Relaxed structures from a DFT study of gaseous AsOF2; name: difluorooxoarsenic

They can include metastable forms and fragments. An ion may have rearranged or come apart. Learned potentials proposed many of the starting structures.

The neutral form of AsOF2 (1 As, 2 F and 1 O atoms, doublet), relaxed in ωB97X-D3(BJ):
4
pbc="F F F"
As -0.393 -0.096 -0.331
O 0.907 -0.903 -0.957
F 0.06 1.534 -0.032
F -0.574 -0.535 1.32

The cation of AsOF2 (1 As, 2 F and 1 O atoms, charge +1, singlet), relaxed in ωB97X-D3(BJ):
4
pbc="F F F"
As 0.064 -0.065 -0.074
O 0.931 -0.937 -1.048
F -0.205 1.553 -0.117
F -0.79 -0.55 1.24

The anion of AsOF2 (1 As, 2 F and 1 O atoms, charge -1, singlet), relaxed in ωB97X-D3(BJ):
4
pbc="F F F"
As -0.402 -0.171 -0.447
O 1.052 -0.82 -0.809
F -0.02 1.563 -0.057
F -0.63 -0.571 1.312
